Relaxed surfaces of ScVO4 (I41/amd)

Miller indices refer to the conventional cell with roughly a = 6.8 Å, c = 6.1 Å. A slab's termination, or an adsorbate's site, needn't be the most stable one. Unless it was free, the lattice is the bulk crystal's, which may come from another functional.

A (100) slab with H added as an adsorbate (1 H, 48 O, 12 Sc and 12 V atoms, net moment 1 μB), relaxed in r2SCAN+U with the first 24 atoms held:
73
Lattice="6.7798 0 0 0 12.2437 0 0 0 24.2952" pbc="T T F"
O 5.577 0.313 6.284
O 1.216 5.772 6.275
O 4.57 6.435 6.285
O 2.154 11.894 6.276
O 0.818 2.051 7.311
O 5.944 4.051 7.303
O 2.55 8.173 7.312
O 4.205 10.172 7.303
V 2.121 0.855 7.416
O 3.525 1.745 7.352
O 3.241 4.339 7.411
V 4.639 5.242 7.434
V 1.248 6.976 7.415
O 6.622 7.866 7.35
O 0.127 10.462 7.411
V 5.509 11.364 7.434
Sc 5.513 1.975 7.628
Sc 1.245 4.125 7.629
Sc 4.635 8.097 7.627
Sc 2.123 10.247 7.629
O 5.45 0.178 8.831
O 1.289 5.932 8.823
O 4.699 6.3 8.832
O 2.079 12.053 8.823
O 5.194 2.681 9.576
O 4.929 8.783 9.587
O 1.869 9.574 9.607
O 1.455 3.489 9.695
Sc 5.173 0.735 10.882
O 0.51 1.064 10.864
O 3.102 1.416 10.909
V 5.014 3.779 10.876
O 3.565 4.649 10.941
O 6.191 5.04 10.914
Sc 1.527 5.435 10.862
Sc 4.957 6.869 10.904
O 2.846 7.202 10.86
O 0.253 7.508 10.889
V 1.667 8.46 10.883
V 5.109 9.892 10.88
O 6.546 10.767 10.911
O 3.941 11.157 10.891
Sc 1.823 11.519 10.944
V 1.672 2.326 10.951
O 5.253 2.647 12.131
O 4.893 8.762 12.152
O 1.863 9.515 12.198
O 1.446 3.263 12.363
O 5.483 0.205 12.959
O 1.378 5.902 12.953
O 4.669 6.316 12.99
O 2.044 11.99 12.961
Sc 5.422 2.025 14.1
Sc 4.696 8.157 14.144
Sc 1.283 4.207 14.213
O 6.722 7.997 14.201
Sc 2.129 10.268 14.167
O 3.492 1.994 14.275
V 1.291 7.036 14.305
V 2.221 0.854 14.412
O 5.949 4.073 14.441
V 4.684 5.323 14.424
O 4.245 10.196 14.438
V 5.513 11.421 14.383
O 2.622 8.169 14.51
O 0.136 10.558 14.513
O 3.232 4.534 14.637
O 0.791 2.107 14.927
O 5.477 0.419 15.505
O 1.088 5.889 15.49
O 4.801 6.553 15.533
O 2.295 11.83 15.52
H 0.61 1.939 15.863

A (100) slab with H added as an adsorbate (1 H, 48 O, 12 Sc and 12 V atoms, net moment 1 μB), relaxed in r2SCAN+U with the first 24 atoms held:
73
Lattice="6.7798 0 0 0 12.2437 0 0 0 24.2952" pbc="T T F"
O 5.577 0.313 6.284
O 1.216 5.772 6.275
O 4.57 6.435 6.285
O 2.154 11.894 6.276
O 0.818 2.051 7.311
O 5.944 4.051 7.303
O 2.55 8.173 7.312
O 4.205 10.172 7.303
V 2.121 0.855 7.416
O 3.525 1.745 7.352
O 3.241 4.339 7.411
V 4.639 5.242 7.434
V 1.248 6.976 7.415
O 6.622 7.866 7.35
O 0.127 10.462 7.411
V 5.509 11.364 7.434
Sc 5.513 1.975 7.628
Sc 1.245 4.125 7.629
Sc 4.635 8.097 7.627
Sc 2.123 10.247 7.629
O 5.45 0.178 8.831
O 1.289 5.932 8.823
O 4.699 6.3 8.832
O 2.079 12.053 8.823
O 5.246 2.654 9.616
O 1.492 3.445 9.606
O 4.918 8.783 9.597
O 1.868 9.562 9.601
Sc 5.188 0.724 10.889
O 0.526 1.093 10.928
O 3.125 1.438 10.904
V 1.698 2.356 10.908
V 5.04 3.761 10.907
O 3.612 4.666 10.887
O 6.211 5.03 10.913
Sc 1.548 5.399 10.886
Sc 4.95 6.843 10.884
O 2.837 7.192 10.88
O 0.235 7.549 10.886
V 1.667 8.462 10.885
V 5.113 9.879 10.897
O 6.542 10.781 10.916
O 3.944 11.145 10.891
Sc 1.834 11.527 10.957
O 5.226 2.662 12.208
O 1.502 3.495 12.177
O 4.891 8.747 12.173
O 1.89 9.557 12.178
O 5.435 0.17 12.966
O 1.268 5.982 12.963
O 4.627 6.258 12.983
O 2.122 12.046 12.983
Sc 1.133 4.198 14.136
Sc 2.19 10.266 14.145
Sc 5.625 1.916 14.16
Sc 4.608 8.084 14.15
O 0.185 10.464 14.329
V 5.557 11.328 14.346
V 4.563 5.239 14.392
V 1.206 7.025 14.371
O 6.586 7.922 14.414
V 2.128 0.828 14.482
O 0.871 2.157 14.474
O 5.849 4.054 14.503
O 3.125 4.336 14.507
O 2.54 8.176 14.508
O 4.264 10.131 14.494
O 3.651 1.91 14.726
H 3.382 2.869 14.776
O 5.672 0.275 15.496
O 1.113 5.824 15.509
O 4.572 6.433 15.529
O 2.258 11.813 15.562

A (100) slab with H added as an adsorbate (1 H, 48 O, 12 Sc and 12 V atoms, net moment 1 μB), relaxed in r2SCAN+U with the first 24 atoms held:
73
Lattice="6.7798 0 0 0 12.2437 0 0 0 24.2952" pbc="T T F"
O 5.577 0.313 6.284
O 1.216 5.772 6.275
O 4.57 6.435 6.285
O 2.154 11.894 6.276
O 0.818 2.051 7.311
O 5.944 4.051 7.303
O 2.55 8.173 7.312
O 4.205 10.172 7.303
V 2.121 0.855 7.416
O 3.525 1.745 7.352
O 3.241 4.339 7.411
V 4.639 5.242 7.434
V 1.248 6.976 7.415
O 6.622 7.866 7.35
O 0.127 10.462 7.411
V 5.509 11.364 7.434
Sc 5.513 1.975 7.628
Sc 1.245 4.125 7.629
Sc 4.635 8.097 7.627
Sc 2.123 10.247 7.629
O 5.45 0.178 8.831
O 1.289 5.932 8.823
O 4.699 6.3 8.832
O 2.079 12.053 8.823
O 5.246 2.659 9.608
O 1.505 3.442 9.597
O 4.9 8.776 9.62
O 1.859 9.57 9.6
Sc 5.198 0.717 10.946
O 0.539 1.073 10.906
O 3.13 1.432 10.906
V 1.703 2.341 10.89
V 5.035 3.78 10.88
O 3.606 4.69 10.871
O 6.216 5.039 10.878
Sc 1.544 5.386 10.891
Sc 4.947 6.84 10.889
O 2.827 7.196 10.899
O 0.229 7.564 10.905
V 1.662 8.463 10.887
V 5.106 9.879 10.915
O 6.534 10.787 10.918
O 3.934 11.142 10.909
Sc 1.823 11.511 10.893
O 5.215 2.718 12.201
O 1.49 3.466 12.163
O 4.896 8.78 12.218
O 1.891 9.577 12.165
O 5.449 0.268 12.976
O 1.247 5.933 12.985
O 4.693 6.275 12.956
O 2.14 12.048 12.991
Sc 5.532 1.965 14.143
Sc 1.261 4.115 14.145
Sc 2.086 10.21 14.139
Sc 4.588 8.042 14.178
O 0.089 10.366 14.183
O 3.272 4.204 14.289
V 4.624 5.183 14.329
V 5.464 11.243 14.32
V 2.13 0.815 14.413
V 1.205 6.94 14.415
O 0.869 2.048 14.458
O 5.969 4.048 14.506
O 2.492 8.143 14.473
O 3.592 1.58 14.63
O 6.552 7.779 14.582
O 4.128 10.112 14.573
O 1.29 5.714 15.532
O 4.459 6.348 15.494
O 1.954 11.841 15.545
O 5.74 0.37 15.602
H 6.517 0.199 16.15

A (100) slab (48 O, 12 Sc and 12 V atoms), relaxed in r2SCAN+U with the first 24 atoms held:
72
Lattice="6.7798 0 0 0 12.2437 0 0 0 24.2952" pbc="T T F"
O 5.577 0.313 6.284
O 1.216 5.772 6.275
O 4.57 6.435 6.285
O 2.154 11.894 6.276
O 0.818 2.051 7.311
O 5.944 4.051 7.303
O 2.55 8.173 7.312
O 4.205 10.172 7.303
V 2.121 0.855 7.416
O 3.525 1.745 7.352
O 3.241 4.339 7.411
V 4.639 5.242 7.434
V 1.248 6.976 7.415
O 6.622 7.866 7.35
O 0.127 10.462 7.411
V 5.509 11.364 7.434
Sc 5.513 1.975 7.628
Sc 1.245 4.125 7.629
Sc 4.635 8.097 7.627
Sc 2.123 10.247 7.629
O 5.45 0.178 8.831
O 1.289 5.932 8.823
O 4.699 6.3 8.832
O 2.079 12.053 8.823
O 5.241 2.661 9.605
O 1.505 3.452 9.611
O 4.908 8.783 9.604
O 1.863 9.574 9.611
Sc 5.194 0.722 10.899
O 0.531 1.08 10.895
O 3.131 1.428 10.897
V 1.705 2.342 10.898
V 5.046 3.765 10.898
O 3.619 4.674 10.899
O 6.222 5.025 10.901
Sc 1.556 5.389 10.896
Sc 4.954 6.844 10.9
O 2.837 7.201 10.894
O 0.238 7.549 10.898
V 1.664 8.463 10.898
V 5.103 9.887 10.897
O 6.53 10.796 10.9
O 3.927 11.147 10.901
Sc 1.813 11.511 10.896
O 5.243 2.656 12.187
O 1.508 3.444 12.191
O 4.905 8.778 12.186
O 1.861 9.567 12.19
O 5.457 0.179 12.966
O 1.301 5.928 12.969
O 4.69 6.3 12.967
O 2.069 12.051 12.969
Sc 5.509 1.979 14.167
Sc 1.246 4.125 14.168
Sc 4.638 8.101 14.167
Sc 2.122 10.247 14.167
V 2.117 0.856 14.373
O 3.519 1.753 14.422
O 3.239 4.35 14.41
V 4.64 5.247 14.367
V 1.251 6.978 14.373
O 6.63 7.874 14.417
O 0.129 10.47 14.405
V 5.509 11.368 14.366
O 0.814 2.051 14.492
O 5.943 4.051 14.485
O 2.554 8.173 14.492
O 4.204 10.174 14.484
O 5.56 0.32 15.514
O 1.202 5.779 15.517
O 4.589 6.444 15.514
O 2.164 11.9 15.517
